Relaxed structures: amorphous Ge16S84

A learned potential made each cell by melting and quenching, and set its density. DFT then relaxed only the atoms.

A cell of the glass (Ge13S68), relaxed in r2SCAN-D3:
81
Lattice="13.2378 0 0 0 13.2378 0 0 0 13.2378" pbc="T T T"
S 5.064 9.917 0.233
S 1.908 3.197 0.288
S 0.009 3.045 0.459
S 3.91 6.551 0.451
Ge 1.742 6.924 0.823
S 9.832 7.155 0.899
S 10.526 11.534 1.117
S 10.51 0.229 1.208
S 8.319 8.691 1.156
S 1.432 9.123 1.212
S 8.57 1.027 1.61
S 2.659 13.091 2.056
S 5.277 2.261 2.492
S 10.024 6.153 2.586
S 1.033 5.991 2.725
S 6.314 12.064 2.652
S 8.369 4.819 2.78
S 2.776 9.158 2.779
S 8.455 9.357 3.017
Ge 4.615 0.234 3.14
S 7.906 13.227 3.246
S 4.706 5.466 3.491
S 1.212 12.85 3.518
S 6.837 8.241 3.939
Ge 2.078 7.43 4.058
Ge 4.396 3.382 4.2
S 2.19 3.086 4.42
Ge 8.402 4.767 5.022
S 3.862 6.526 5.047
Ge 2.082 0.961 5.071
S 9.441 2.788 5.227
S 4.18 0.217 5.335
S 1.004 10.154 5.388
S 9.719 6.463 5.71
S 1.035 8.119 5.918
S 6.989 8.698 5.881
S 5.651 3.058 6.081
S 5.972 10.507 6.136
S 12.527 4.132 6.305
S 6.565 4.872 6.318
S 7.572 11.82 6.28
S 12.438 13.002 6.338
S 11.002 9.71 6.799
S 0.882 0.763 6.96
Ge 12.883 10.888 6.985
S 9.428 2.449 7.283
S 0.655 5.184 7.459
S 9.753 6.064 7.75
Ge 10.849 4.096 7.78
S 2.231 3.999 8.019
S 7.458 12.801 8.085
Ge 10.337 9.79 8.919
S 0.846 10.811 8.879
S 8.198 9.217 9.048
S 3.1 7.858 9.197
Ge 7.262 11.156 9.603
S 4.295 6.308 9.749
S 10.71 11.836 9.706
S 11.632 3.762 9.836
S 5.068 10.831 9.874
S 11.617 8.281 10.043
S 2.128 3.508 10.052
S 2.028 1.5 10.209
S 10.182 2.378 10.466
Ge 12.675 11.207 10.572
S 13.221 1.122 10.665
S 5.792 7.299 10.789
S 5.28 1.315 11.016
S 2.438 8.557 11.055
S 5.054 3.211 11.674
S 12.116 9.369 11.725
S 7.744 11.848 11.671
Ge 5.557 11.467 11.951
S 0.16 12.794 11.966
S 8.149 4.522 12.103
S 9.604 3.034 12.284
S 0.552 6.044 12.337
Ge 4.329 8.191 12.251
S 4.419 0.074 12.497
S 6.516 3.758 13.043
S 12.333 4.978 13.18

A cell of the glass (Ge13S68), relaxed in r2SCAN-D3:
81
Lattice="13.2378 0 0 0 13.2378 0 0 0 13.2378" pbc="T T T"
S 0.401 2.684 0.056
S 4.885 1.361 0.583
Ge 11.632 2.213 0.938
S 7.169 3.885 0.901
S 7.378 8.134 1.206
S 12.328 10.637 1.368
S 13.143 12.505 1.503
S 1.396 2.981 1.834
S 3.226 11.687 1.952
S 11.15 3.976 2.227
S 11.734 0.497 2.393
S 8.265 11.403 2.574
S 6.427 4.843 2.677
S 4.421 8.641 2.785
S 2.817 9.847 2.85
S 10.449 7.598 2.963
Ge 13.201 4.208 3.059
S 0.562 6.36 3.148
Ge 7.632 9.338 3.101
S 2.69 12.936 3.505
S 8.446 1.3 3.552
S 8.029 4.778 3.9
S 4.881 2.016 4.009
Ge 12.196 7.354 4.331
S 5.742 9.171 4.32
S 9.006 8.111 4.382
Ge 8.465 12.526 4.515
S 4.337 0.037 4.621
S 13.023 9.384 4.769
S 0.294 3.169 5.005
Ge 7.86 2.84 5.057
S 5.705 2.7 5.732
S 10.303 12.014 5.714
S 1.468 8.74 5.804
S 4.447 6.407 6.086
S 11.521 6.258 6.151
S 6.989 12.248 6.166
S 9.543 2.902 6.507
Ge 13.077 4.696 6.544
S 3.325 4.777 6.664
S 1.381 12.97 6.952
S 2.647 11.358 7.334
Ge 8.825 11.814 7.377
S 1.656 5.612 7.5
S 8.172 6.284 7.61
S 1.498 9.664 7.614
S 4.778 7.43 7.84
S 8.763 9.683 8.057
Ge 9.041 4.309 8.177
S 12.261 3.461 8.264
S 1.05 0.745 8.662
S 2.898 1.848 8.774
S 5.887 3.967 8.925
Ge 6.327 6.176 8.867
S 8.826 0.115 8.982
S 10.993 4.771 9.185
S 7.106 9.761 9.288
S 11.956 11.494 9.376
S 7.701 3.464 9.767
Ge 10.492 12.844 10.367
S 3.106 4.66 10.523
S 2.947 2.591 10.665
S 1.395 5.763 10.805
S 9.944 8.009 10.821
S 3.427 10.017 10.78
S 11.417 1.592 10.934
S 3.55 12.034 10.949
S 6.431 6.738 11.028
S 13.037 10.937 11.047
Ge 7.76 8.535 11.08
S 5.5 12.731 11.112
S 9.711 11.814 12.167
S 10.185 2.25 12.449
Ge 11.429 10.456 12.553
S 10.714 8.328 12.691
S 2.742 9.495 12.75
S 1.454 6.377 12.778
S 3.159 7.532 13.021
S 7.17 9.609 12.971
S 5.561 3.222 13.131
S 6.017 13.067 13.08

A cell of the glass (Ge13S68), relaxed in r2SCAN-D3:
81
Lattice="13.2378 0 0 0 13.2378 0 0 0 13.2378" pbc="T T T"
S 10.831 12.899 0.361
S 13.198 4.885 1.133
Ge 6.398 6.34 1.108
S 12.613 10.477 1.085
S 4.372 5.457 1.217
S 6.437 8.576 1.273
Ge 10.893 2.584 1.531
S 11.175 4.799 1.54
S 12.978 8.465 1.562
S 7.718 11.855 2.106
S 2.733 2.644 2.157
Ge 9.654 13.01 2.294
S 7.981 5.457 2.39
S 12.644 1.678 2.546
S 9.12 1.896 2.712
Ge 0.72 3.425 2.672
S 1.153 8.647 3.006
Ge 3.918 4.285 3.077
S 1.421 12.541 3.102
Ge 12.777 11.318 3.18
S 6.487 12.956 3.291
S 10.078 8.603 3.662
S 10.97 6.811 4.021
S 10.902 12.215 4.004
S 5.629 3.363 4.159
Ge 6.841 5.242 4.298
S 2.465 5.54 4.28
S 5.283 6.868 4.487
S 0.031 9.558 4.5
S 0.919 4.243 4.736
S 8.272 8.392 4.692
S 6.873 12.178 5.193
Ge 2.087 12.322 5.205
S 3.621 0.659 5.644
S 3.405 10.542 5.595
S 11.901 2.073 6.128
S 8.11 5.024 6.084
S 11.229 6.977 6.065
Ge 4.869 12.123 6.164
Ge 9.02 7.077 6.373
S 4.891 7.01 6.51
S 0.422 12.503 6.736
S 0.463 1.278 6.994
S 4.032 5.326 7.316
S 11.548 3.576 7.371
S 9.185 12.404 7.456
S 6.765 1.833 7.722
S 1.038 9.455 8.074
S 7.271 9.202 8.275
S 5.398 11.792 8.296
S 0.295 6.324 8.452
S 8.847 7.873 8.464
Ge 7.253 13.038 8.554
S 10.305 11.324 8.74
S 10.225 2.788 8.891
S 12.862 8.209 8.916
S 5.264 4.961 8.969
Ge 5.479 2.75 9.31
S 5.698 8.362 9.311
S 3.579 1.57 9.508
S 9.296 4.41 9.614
S 1.91 5.886 9.654
S 2.039 10.174 9.726
S 11.383 12.853 9.826
S 1.351 12.052 10.135
S 7.826 12.704 10.736
S 0.967 3.026 11.001
S 12.696 11.914 11.021
S 5.475 9.415 11.057
S 6.705 2.704 11.242
S 2.771 2.112 11.34
S 1.216 5.037 11.383
S 11.171 6.615 11.427
S 10.249 4.781 11.458
S 6.032 12.718 11.654
S 9.003 9.227 11.795
S 6.947 6.185 12.189
Ge 6.992 8.398 12.357
S 5.82 1.421 12.507
S 10.587 1.555 12.798
S 10.24 7.879 12.755

A cell of the glass (Ge13S68), relaxed in r2SCAN-D3:
81
Lattice="13.2378 0 0 0 13.2378 0 0 0 13.2378" pbc="T T T"
S 3.705 4.353 0.083
S 5.081 7.396 0.076
S 1.936 9.677 0.138
S 8.334 11.617 0.611
S 5.189 5.454 0.86
S 12.298 6.484 0.976
S 6.677 10.727 1.5
S 13.223 12.689 1.493
Ge 11.036 4.756 1.608
Ge 11.321 10.044 1.685
Ge 7.754 8.793 1.771
S 5.009 0.758 1.904
S 11.274 12.292 1.982
S 8.223 1.597 2.135
S 6.301 2.336 2.207
S 2.304 6.704 2.199
Ge 0.183 7.28 2.732
S 11.988 3.109 2.764
S 9.718 8.979 2.826
S 13.104 9.475 2.923
S 9.323 5.141 3.011
S 6.623 7.58 3.305
S 4.822 8.642 3.526
S 2.793 11.86 3.664
S 3.416 7.218 3.896
Ge 4.319 0.252 3.991
S 8.957 1.483 4.051
Ge 10.186 3.38 4.08
S 12.91 6.381 4.707
S 1.175 12.448 4.803
S 1.286 5.018 4.905
S 3.549 2.028 5.088
S 10.572 11.494 5.4
S 6.039 13.031 5.353
S 10.536 4.298 6.104
S 6.894 3.35 6.234
S 11.166 0.012 6.333
Ge 5.398 1.704 6.3
S 10.525 8.027 6.306
S 8.49 8.669 6.535
S 0.468 9.619 6.454
S 7.492 6.963 6.608
S 1.234 11.529 6.63
S 4.777 9.995 6.727
Ge 11.505 9.966 6.748
S 0.103 2.643 6.784
S 1.164 4.438 6.833
S 4.19 7.915 7.219
S 11.415 3.005 7.419
S 4.171 11.111 8.231
S 8.069 12.964 8.222
Ge 10.285 12.691 8.322
Ge 6.476 3.425 8.426
S 5.025 1.732 8.512
S 2.66 7.921 8.485
S 7.432 6.463 8.722
S 10.994 10.645 8.807
S 5.685 5.461 8.966
S 8.277 3.253 9.72
S 5.565 10.672 9.79
Ge 8.491 1.064 9.955
S 10.692 0.688 10.128
S 1.912 4.003 10.057
S 0.907 10.273 10.216
S 12.122 4.819 10.326
S 1.758 2.031 10.393
S 3.45 7.683 10.427
S 0.747 5.097 11.34
Ge 2.769 9.621 11.301
S 4.4 11.17 11.37
S 10.692 5.499 11.548
S 7.214 0.439 11.671
S 3.24 1.572 11.946
S 4.589 3.007 11.87
S 7.964 11.729 11.867
S 6.595 7.726 11.995
Ge 0.222 10.624 12.303
S 11.486 9.652 12.726
S 0.113 12.829 12.677
S 10.167 4.01 12.902
S 8.34 7.723 13.131

A cell of the glass (Ge13S68), relaxed in r2SCAN-D3:
81
Lattice="13.2378 0 0 0 13.2378 0 0 0 13.2378" pbc="T T T"
S 1.008 1.971 0.166
S 11.988 9.749 0.316
S 2.538 0.656 0.425
S 6.601 8.373 0.704
S 12.661 11.492 1.152
S 3.102 8.064 1.407
S 12.735 1.529 1.489
S 11.491 5.032 1.689
S 1.641 5.198 1.743
S 10.135 3.459 1.821
S 8.333 4.399 1.847
S 1.284 7.275 1.836
S 3.744 1.514 1.922
S 7.746 11.688 1.949
Ge 7.128 9.587 2.507
S 0.732 10.968 2.695
Ge 13.18 4.482 3.032
S 4.183 13.223 3.186
S 0.078 2.27 3.317
Ge 4.162 7.905 3.397
S 8.896 8.566 3.431
S 5.455 6.085 3.452
S 5.314 9.782 3.788
S 12.933 10.954 4.424
S 12.248 8.914 4.54
S 3.148 3.775 4.64
S 2.865 13.071 4.783
S 2.54 7.664 4.915
S 8.838 3.136 4.998
S 13.172 5.222 5.168
S 7.8 4.831 5.386
Ge 4.649 5.271 5.377
Ge 9.002 9.367 5.495
S 8.498 11.544 5.506
S 11.196 5.209 5.658
S 10.529 3.277 6.175
S 11.112 8.861 6.203
S 3.648 0.987 6.297
S 2.558 2.727 6.309
S 3.759 7.02 6.45
S 7.575 8.152 6.736
S 6.245 4.511 6.755
S 5.05 10.96 7.31
S 7.364 0.714 7.574
Ge 8.847 12.249 7.617
S 11.048 12.59 7.96
Ge 6.682 9.657 8.085
S 2.07 9.302 8.208
S 0.014 6.477 8.469
S 12.488 3.312 8.599
S 9.318 5.296 8.642
Ge 3.985 10.088 9.079
S 8.248 10.8 9.169
S 0.605 4.617 9.328
S 6.37 0.411 9.403
S 3.457 6.205 9.543
Ge 1.643 7.568 9.523
S 4.232 2.812 9.623
Ge 10.596 3.815 9.732
S 5.586 8.696 9.759
Ge 11.326 11.554 9.925
S 7.987 5.799 10.145
S 11.21 9.308 10.052
S 9.366 2.028 10.204
S 6.199 2.233 10.243
S 3.317 11.481 10.736
S 0.171 11.743 10.7
S 3.297 3.468 11.274
S 3.803 5.516 11.423
Ge 12.9 9.689 11.473
S 9.978 12.432 11.513
S 10.621 1.11 11.623
S 11.206 4.794 11.619
S 1.224 8.111 11.64
Ge 9.181 5.618 12.033
S 4.2 10.906 12.469
S 8.206 8.714 12.69
S 5.413 12.537 12.954
S 7.699 4.328 13.11
S 9.706 7.444 13.229
S 7.324 11.882 13.18

A cell of the glass (Ge13S68), relaxed in r2SCAN-D3:
81
Lattice="13.2378 0 0 0 13.2378 0 0 0 13.2378" pbc="T T T"
S 12.053 2.837 0.239
S 6.537 5.055 0.173
S 0.866 2.982 0.531
S 8.51 4.484 0.504
Ge 4.867 0.38 0.656
S 9.267 11.883 0.672
S 4.603 2.582 1.103
Ge 11.275 11.544 1.607
S 12.868 6.277 1.775
S 4.195 7.645 1.91
S 4.948 9.565 1.963
S 6.994 9.32 2.071
Ge 0.813 4.421 2.25
S 5.951 12.664 2.375
S 12.043 0.113 2.634
Ge 8.452 4.029 2.711
S 8.688 1.807 2.787
S 2.934 4.827 2.909
S 11.257 10.152 3.348
S 6.585 4.998 3.549
S 13.017 3.404 3.963
S 10.11 4.82 4.019
S 7.558 9.297 4.027
S 5.391 0.464 4.071
S 1.125 1.838 4.079
Ge 12.094 11.971 4.39
S 1.811 7.522 4.476
S 8.076 11.229 4.582
S 9.12 6.514 4.691
S 8.587 1.51 4.824
S 2.491 5.606 4.768
S 1.001 11.609 4.907
S 3.28 8.867 4.962
S 7.38 5.684 5.34
S 4.63 12.316 5.383
S 2.522 2.201 5.523
S 10.511 1.566 5.591
S 10.949 12.878 6.124
Ge 6.586 11.517 6.227
S 12.536 8.637 6.481
Ge 0.879 10.253 6.662
S 2.894 9.347 6.938
S 10.899 9.811 6.957
S 1.816 1.202 7.186
S 5.76 2.681 7.259
S 6.391 9.488 7.266
S 7.734 12.851 7.58
S 1.412 5.87 7.921
S 13.186 4.408 8.045
S 9.287 4.338 8.143
S 9.071 6.372 8.461
Ge 6.241 0.919 8.565
S 0.496 11.263 8.594
Ge 1.352 2.772 8.717
Ge 7.179 3.697 8.675
Ge 11.698 10.438 8.956
S 7.119 9.837 9.143
S 4.374 13.114 9.198
S 3.229 3.739 9.547
S 6.236 5.549 9.537
S 1.623 6.633 9.772
S 7.482 1.982 10.073
S 10.579 11.941 10.14
S 8.027 6.348 10.218
S 0.403 1.502 10.32
S 11.71 2.176 10.339
S 11.675 8.747 10.43
S 5.593 9.761 10.509
S 2.227 4.879 10.887
Ge 4.936 11.868 10.97
S 11.674 3.746 11.681
Ge 10.975 10.407 11.732
S 3.083 11.378 12.131
S 6.33 12.95 12.337
S 5.412 3.549 12.672
S 9.157 10.044 12.968
S 0.294 6.687 13.099
S 1.712 8.16 13.095
S 2.805 13.158 13.132
S 3.603 7.304 13.222
S 12.602 10.94 13.162
